Relaxed structures: Fe(110) on InTaO4(010) (wolframite structure)

The metal film is strained to fit the substrate, and the learned potential PET-MAD placed it. DFT then relaxed the substrate's upper half and the film's two nearest planes, with the rest of the film rigid.

The interface (52 Fe, 12 In, 48 O and 12 Ta atoms), relaxed in r2SCAN+rVV10:
124
Lattice="-0.1095 4.8298 0 -15.4645 0 0 0 0 28.7475" pbc="T T F"
O -12.603 1.256 5.5
O -7.448 1.256 5.5
O -2.293 1.256 5.5
O -10.699 3.577 5.501
O -5.544 3.577 5.501
O -0.39 3.577 5.501
In -14.173 0.001 6.025
In -9.018 0.001 6.025
In -3.864 0.001 6.025
Ta -11.651 2.417 6.626
Ta -6.496 2.417 6.626
Ta -1.342 2.417 6.626
O -15.222 1.354 7.151
O -10.067 1.354 7.151
O -4.913 1.354 7.151
O -13.236 3.478 7.151
O -8.081 3.478 7.151
O -2.926 3.478 7.151
O -12.61 1.372 8.291
O -7.455 1.372 8.291
O -2.3 1.372 8.291
O -10.695 3.458 8.292
O -5.54 3.458 8.292
O -0.385 3.458 8.292
Ta -14.23 2.415 8.741
Ta -9.075 2.415 8.741
Ta -3.92 2.415 8.741
In -11.598 0 9.555
In -6.443 0 9.555
In -1.289 0 9.555
O -14.982 1.162 9.925
O -9.827 1.162 9.925
O -4.672 1.162 9.925
O -13.479 3.667 9.925
O -8.325 3.667 9.925
O -3.17 3.667 9.925
O -12.401 1.167 11.293
O -7.257 1.165 11.262
O -2.104 1.174 11.263
O -10.902 3.658 11.295
O -5.731 3.659 11.261
O -0.584 3.665 11.269
In -9.029 0.009 11.63
In -3.862 0 11.622
In -14.275 4.821 11.632
Ta -11.657 2.417 12.507
Ta -6.492 2.415 12.459
Ta -1.341 2.417 12.467
O -15.196 1.337 12.91
O -4.881 1.334 12.919
O -8.11 3.48 12.895
O -2.949 3.5 12.924
O -10.037 1.328 12.962
O -13.278 3.482 12.955
O -7.418 1.367 14.028
O -2.291 1.37 14.03
O -5.558 3.457 14.033
O -12.6 1.372 14.076
O -10.707 3.44 14.079
O -0.413 3.446 14.052
Ta -3.922 2.417 14.447
Ta -14.263 2.373 14.471
Ta -9.03 2.446 14.454
In -6.405 0.025 15.348
In -1.452 4.801 15.341
In -11.559 0.021 15.405
O -8.404 3.678 15.733
O -14.9 1.154 15.773
O -3.371 3.615 15.808
O -9.489 1.323 15.935
O -4.457 1.274 15.853
O -13.752 3.473 15.947
Fe -13.934 0.276 17.454
Fe -3.238 1.034 17.55
Fe -8.024 1.781 17.541
Fe -15.216 2.892 17.528
Fe -4.545 3.641 17.548
Fe -9.315 4.417 17.458
Fe -5.67 1.419 17.602
Fe -10.453 2.163 17.576
Fe -12.779 2.546 17.562
Fe -2.108 3.263 17.593
Fe -0.876 0.684 17.757
Fe -6.904 4 17.756
Fe -11.678 4.767 17.9
Fe -5.023 0.107 19.617
Fe -7.415 0.506 19.629
Fe -9.787 0.852 19.61
Fe -14.566 1.595 19.588
Fe -1.5 1.986 19.636
Fe -3.882 2.339 19.592
Fe -6.262 2.703 19.638
Fe -8.658 3.096 19.585
Fe -13.439 3.845 19.606
Fe -0.346 4.184 19.623
Fe -2.748 4.578 19.615
Fe -12.202 1.277 19.671
Fe -11.02 3.432 19.67
Fe -13.945 0.302 21.637
Fe -0.868 0.673 21.637
Fe -3.256 1.045 21.637
Fe -5.643 1.416 21.637
Fe -8.031 1.788 21.637
Fe -10.419 2.159 21.637
Fe -12.806 2.531 21.637
Fe -15.194 2.902 21.637
Fe -2.117 3.274 21.637
Fe -4.504 3.645 21.637
Fe -6.892 4.017 21.637
Fe -9.28 4.388 21.637
Fe -11.667 4.76 21.637
Fe -5.019 0.116 23.655
Fe -7.407 0.487 23.655
Fe -9.794 0.859 23.655
Fe -12.182 1.23 23.655
Fe -14.57 1.602 23.655
Fe -1.493 1.973 23.655
Fe -3.88 2.345 23.655
Fe -6.268 2.716 23.655
Fe -8.655 3.088 23.655
Fe -11.043 3.46 23.655
Fe -13.43 3.831 23.655
Fe -0.353 4.202 23.655
Fe -2.741 4.574 23.655

The substrate's slab alone (12 In, 48 O and 12 Ta atoms), relaxed in r2SCAN+rVV10:
72
Lattice="-0.1095 4.8298 0 -15.4645 0 0 0 0 28.7475" pbc="T T F"
O -12.603 1.256 5.5
O -7.448 1.256 5.5
O -2.293 1.256 5.5
O -10.699 3.577 5.501
O -5.544 3.577 5.501
O -0.39 3.577 5.501
In -14.173 0.001 6.025
In -9.018 0.001 6.025
In -3.864 0.001 6.025
Ta -11.651 2.417 6.626
Ta -6.496 2.417 6.626
Ta -1.342 2.417 6.626
O -15.222 1.354 7.151
O -10.067 1.354 7.151
O -4.913 1.354 7.151
O -13.236 3.478 7.151
O -8.081 3.478 7.151
O -2.926 3.478 7.151
O -12.61 1.372 8.291
O -7.455 1.372 8.291
O -2.3 1.372 8.291
O -10.695 3.458 8.292
O -5.54 3.458 8.292
O -0.385 3.458 8.292
Ta -14.23 2.415 8.741
Ta -9.075 2.415 8.741
Ta -3.92 2.415 8.741
In -11.598 0 9.555
In -6.443 0 9.555
In -1.289 0 9.555
O -14.982 1.162 9.925
O -9.827 1.162 9.925
O -4.672 1.162 9.925
O -13.479 3.667 9.925
O -8.325 3.667 9.925
O -3.17 3.667 9.925
O -12.405 1.163 11.269
O -7.25 1.163 11.269
O -2.096 1.163 11.269
O -10.901 3.666 11.269
O -5.746 3.666 11.269
O -0.591 3.666 11.269
In -14.285 4.829 11.653
In -9.13 4.829 11.653
In -3.976 4.829 11.653
Ta -11.653 2.414 12.454
Ta -6.498 2.414 12.454
Ta -1.343 2.414 12.454
O -15.19 1.372 12.91
O -10.036 1.372 12.91
O -4.881 1.372 12.91
O -13.27 3.457 12.91
O -8.115 3.457 12.91
O -2.961 3.457 12.911
O -12.648 1.351 14.045
O -7.493 1.351 14.045
O -2.338 1.351 14.045
O -10.658 3.478 14.045
O -5.503 3.478 14.045
O -0.348 3.478 14.045
Ta -14.23 2.414 14.574
Ta -9.075 2.414 14.574
Ta -3.921 2.414 14.574
In -11.708 4.829 15.172
In -6.553 4.829 15.172
In -1.398 4.829 15.172
O -15.183 1.255 15.699
O -10.028 1.255 15.699
O -4.873 1.255 15.699
O -13.278 3.574 15.699
O -8.123 3.574 15.699
O -2.968 3.574 15.699

The strained film alone (52 Fe atoms), relaxed in r2SCAN+rVV10:
52
Lattice="-0.1095 4.8298 0 -15.4645 0 0 0 0 28.7475" pbc="T T F"
Fe -13.7 0.045 17.968
Fe -0.623 0.416 17.968
Fe -3.01 0.788 17.968
Fe -5.398 1.159 17.968
Fe -7.786 1.531 17.968
Fe -10.173 1.902 17.968
Fe -12.561 2.274 17.968
Fe -14.948 2.645 17.968
Fe -1.871 3.017 17.968
Fe -4.259 3.389 17.968
Fe -6.647 3.76 17.968
Fe -9.034 4.131 17.968
Fe -11.422 4.503 17.968
Fe -7.162 0.233 19.961
Fe -9.549 0.604 19.961
Fe -11.937 0.976 19.961
Fe -14.324 1.347 19.961
Fe -1.247 1.719 19.961
Fe -3.635 2.091 19.961
Fe -6.022 2.462 19.961
Fe -8.41 2.834 19.961
Fe -10.798 3.205 19.961
Fe -13.185 3.577 19.961
Fe -0.108 3.948 19.961
Fe -2.496 4.32 19.961
Fe -4.883 4.691 19.961
Fe -13.723 0.039 21.988
Fe -0.646 0.411 21.988
Fe -3.034 0.783 21.988
Fe -5.422 1.154 21.988
Fe -7.809 1.526 21.988
Fe -10.197 1.897 21.988
Fe -12.584 2.269 21.988
Fe -14.972 2.64 21.988
Fe -1.895 3.012 21.988
Fe -4.283 3.383 21.988
Fe -6.67 3.755 21.988
Fe -9.058 4.126 21.988
Fe -11.445 4.498 21.988
Fe -7.185 0.225 24.007
Fe -9.573 0.597 24.007
Fe -11.96 0.968 24.007
Fe -14.348 1.34 24.007
Fe -1.271 1.711 24.007
Fe -3.658 2.083 24.007
Fe -6.046 2.454 24.007
Fe -8.433 2.826 24.007
Fe -10.821 3.197 24.007
Fe -13.209 3.569 24.007
Fe -0.132 3.94 24.007
Fe -2.519 4.312 24.007
Fe -4.907 4.683 24.007
